Relaxed structures: P-3m1 SnS2(0001) on I-42d AgGaS2(110)

7 cells of SnS2(0001) on 2 of AgGaS2(110), with [1-100] along [1-11]; the film is strained by +3.5% and −0.7% in the plane and −1.0% along its normal. The learned potential PET-MAD placed the film on the substrate, for up to three pairs of terminations. DFT then relaxed up to 6 Å on each side of the interface, with the rest of the substrate held and the rest of the film rigid, and the same atoms of each slab alone.

The interface (22 Ag, 22 Ga, 100 S and 28 Sn atoms), relaxed in r2SCAN+rVV10:
172
Lattice="6.56 0 0 -3.0938 12.75 0 0 0 57.6" pbc="T T F"
S 2.85 5.71 6.525
S 1.303 12.085 6.525
S 0.042 2.32 7.179
S -1.504 8.695 7.179
Ag 2.267 3.533 7.498
Ag 0.72 9.908 7.498
Ga 6.098 0.163 7.553
Ga 4.551 6.538 7.553
Ag 1.957 6.259 8.831
Ag 0.41 12.634 8.831
S -0.564 5.521 8.943
S -2.111 11.896 8.943
Ga 5.769 3.246 9.069
Ga 4.222 9.621 9.069
S 3.637 2.438 9.289
S 2.09 8.813 9.289
S 0.32 2.533 10.953
S -1.227 8.908 10.953
Ag 6.537 0.018 11.13
Ga 2.497 3.181 11.114
Ag 4.991 6.393 11.13
Ga 0.95 9.556 11.114
S 2.626 5.462 11.226
S 1.079 11.837 11.226
S 3.425 2.27 12.981
S 1.878 8.645 12.981
Ga 3.28 0 13.135
Ag -0.773 3.188 13.135
Ga 1.733 6.375 13.135
Ag -2.32 9.562 13.135
S -0.439 5.699 13.288
S -1.986 12.074 13.288
S 2.841 5.699 15.009
S 1.294 12.074 15.009
Ga 0 0 15.162
Ag 2.507 3.188 15.162
Ga -1.547 6.375 15.162
Ag 0.96 9.562 15.162
S 0.145 2.27 15.316
S -1.402 8.645 15.316
S -0.629 5.457 17.036
S -2.175 11.832 17.036
Ag 3.28 0 17.19
Ga -0.773 3.188 17.19
Ag 1.733 6.375 17.19
Ga -2.32 9.562 17.19
S 3.615 2.511 17.343
S 2.068 8.886 17.343
S 0.335 2.511 19.064
S -1.212 8.886 19.064
Ag 0 0 19.217
Ga 2.507 3.188 19.217
Ag -1.547 6.375 19.217
Ga 0.96 9.562 19.217
S 2.651 5.457 19.371
S 1.105 11.832 19.371
S 3.425 2.27 21.091
S 1.878 8.645 21.091
Ga 3.28 0 21.245
Ag -0.773 3.188 21.245
Ga 1.733 6.375 21.245
Ag -2.32 9.562 21.245
S -0.439 5.699 21.398
S -1.986 12.074 21.398
S 2.834 5.725 23.146
S 1.288 12.092 23.144
Ga 0.006 0.005 23.267
Ag 2.484 3.207 23.251
Ga -1.543 6.392 23.26
Ag 0.952 9.573 23.265
S 0.124 2.273 23.427
S -1.416 8.658 23.436
S -0.579 5.454 25.096
S -2.132 11.831 25.117
Ga 5.727 3.192 25.293
Ga 4.202 9.566 25.319
S 3.577 2.411 25.428
S 2.054 8.772 25.435
Ag 1.883 6.165 25.522
Ag 0.34 12.548 25.506
Ga 2.255 3.584 26.809
Ga 0.729 9.938 26.816
Ag 6.221 0.195 26.977
Ag 4.681 6.556 26.951
S 0.248 2.638 27.206
S -1.27 8.992 27.23
S 2.657 5.463 27.789
S 1.095 11.834 27.776
S 0.878 9.702 30.548
S -2.365 11.58 30.532
S 4.038 0.695 30.608
S 0.784 2.458 30.631
S 4.098 4.253 30.646
S 0.788 6.081 30.619
S 4.114 7.882 30.576
Sn 1.842 0.635 32.047
Sn 1.928 7.91 32.034
Sn -1.322 9.731 31.976
Sn 2.004 11.564 31.968
Sn 5.145 2.457 32.117
Sn 1.894 4.269 32.071
Sn -1.363 6.093 32.074
S 3.062 9.754 33.434
S -0.18 11.537 33.429
S 6.216 0.59 33.486
S 2.944 2.446 33.534
S -0.284 4.279 33.537
S 2.998 6.105 33.501
S -0.263 7.945 33.481
S 4.03 0.625 36.476
S 0.776 2.446 36.476
S 4.083 4.268 36.476
S 0.83 6.089 36.476
S 4.136 7.911 36.476
S 0.883 9.732 36.476
S -2.371 11.553 36.476
Sn 1.836 0.626 37.922
Sn 5.143 2.447 37.922
Sn 1.889 4.269 37.922
Sn -1.364 6.09 37.922
Sn 1.943 7.912 37.922
Sn -1.311 9.733 37.922
Sn 1.996 11.554 37.922
S 6.202 0.627 39.369
S 2.949 2.448 39.369
S -0.304 4.269 39.369
S 3.002 6.091 39.369
S -0.251 7.912 39.369
S 3.055 9.734 39.369
S -0.198 11.555 39.369
S 4.03 0.625 42.347
S 0.776 2.446 42.347
S 4.083 4.268 42.347
S 0.83 6.089 42.347
S 4.136 7.911 42.347
S 0.883 9.732 42.347
S -2.371 11.553 42.347
Sn 1.836 0.626 43.793
Sn 5.143 2.447 43.793
Sn 1.889 4.269 43.793
Sn -1.364 6.09 43.793
Sn 1.943 7.912 43.793
Sn -1.311 9.733 43.793
Sn 1.996 11.554 43.793
S 6.202 0.627 45.239
S 2.949 2.448 45.239
S -0.304 4.269 45.239
S 3.002 6.091 45.239
S -0.251 7.912 45.239
S 3.055 9.734 45.239
S -0.198 11.555 45.239
S 4.036 0.622 48.213
S 0.783 2.443 48.213
S 4.089 4.265 48.213
S 0.836 6.086 48.213
S 4.143 7.908 48.213
S 0.889 9.729 48.213
S -2.364 11.55 48.213
Sn 1.845 0.623 49.659
Sn 5.152 2.444 49.659
Sn 1.898 4.266 49.659
Sn -1.355 6.087 49.659
Sn 1.952 7.909 49.659
Sn -1.302 9.73 49.659
Sn 2.005 11.551 49.659
S 6.21 0.623 51.105
S 2.957 2.444 51.105
S -0.296 4.266 51.105
S 3.01 6.087 51.105
S -0.243 7.908 51.105
S 3.064 9.73 51.105
S -0.19 11.551 51.105

The strained slab of P-3m1 SnS2(0001) alone (56 S and 28 Sn atoms), relaxed in r2SCAN+rVV10:
84
Lattice="6.56 0 0 -3.0938 12.75 0 0 0 33.6" pbc="T T F"
S 4.033 0.633 6.552
S 0.778 2.454 6.553
S 4.086 4.275 6.553
S 0.834 6.097 6.551
S 4.139 7.922 6.552
S 0.885 9.741 6.55
S -2.369 11.561 6.553
Sn 1.842 0.632 7.997
Sn 5.148 2.455 7.998
Sn 1.896 4.276 7.998
Sn -1.358 6.099 7.997
Sn 1.95 7.92 7.999
Sn -1.306 9.742 7.997
Sn 2.001 11.562 7.998
S 6.21 0.633 9.444
S 2.956 2.453 9.443
S -0.297 4.276 9.444
S 3.009 6.096 9.445
S -0.243 7.92 9.442
S 3.062 9.74 9.445
S -0.193 11.563 9.445
S 4.041 0.62 12.421
S 0.787 2.442 12.421
S 4.094 4.263 12.421
S 0.841 6.085 12.421
S 4.147 7.906 12.421
S 0.894 9.727 12.421
S -2.36 11.549 12.421
Sn 1.847 0.621 13.867
Sn 5.154 2.443 13.867
Sn 1.901 4.264 13.867
Sn -1.353 6.086 13.867
Sn 1.954 7.907 13.867
Sn -1.3 9.729 13.867
Sn 2.007 11.55 13.867
S 6.213 0.622 15.313
S 2.96 2.443 15.313
S -0.293 4.265 15.313
S 3.013 6.086 15.313
S -0.24 7.908 15.313
S 3.067 9.729 15.313
S -0.187 11.55 15.313
S 4.041 0.62 18.291
S 0.787 2.442 18.291
S 4.094 4.263 18.291
S 0.841 6.085 18.291
S 4.147 7.906 18.291
S 0.894 9.727 18.291
S -2.36 11.549 18.291
Sn 1.847 0.621 19.738
Sn 5.154 2.443 19.738
Sn 1.901 4.264 19.738
Sn -1.353 6.086 19.738
Sn 1.954 7.907 19.738
Sn -1.3 9.729 19.738
Sn 2.007 11.55 19.738
S 6.213 0.622 21.184
S 2.96 2.443 21.184
S -0.293 4.265 21.184
S 3.013 6.086 21.184
S -0.24 7.908 21.184
S 3.067 9.729 21.184
S -0.187 11.55 21.184
S 4.047 0.617 24.157
S 0.794 2.439 24.157
S 4.101 4.26 24.157
S 0.847 6.082 24.157
S 4.154 7.903 24.157
S 0.9 9.724 24.157
S -2.353 11.546 24.157
Sn 1.856 0.618 25.603
Sn 5.163 2.44 25.603
Sn 1.91 4.261 25.603
Sn -1.344 6.082 25.603
Sn 1.963 7.904 25.603
Sn -1.291 9.725 25.603
Sn 2.016 11.547 25.603
S 6.221 0.618 27.05
S 2.968 2.44 27.05
S -0.285 4.261 27.05
S 3.021 6.082 27.05
S -0.232 7.904 27.05
S 3.075 9.725 27.05
S -0.179 11.547 27.05
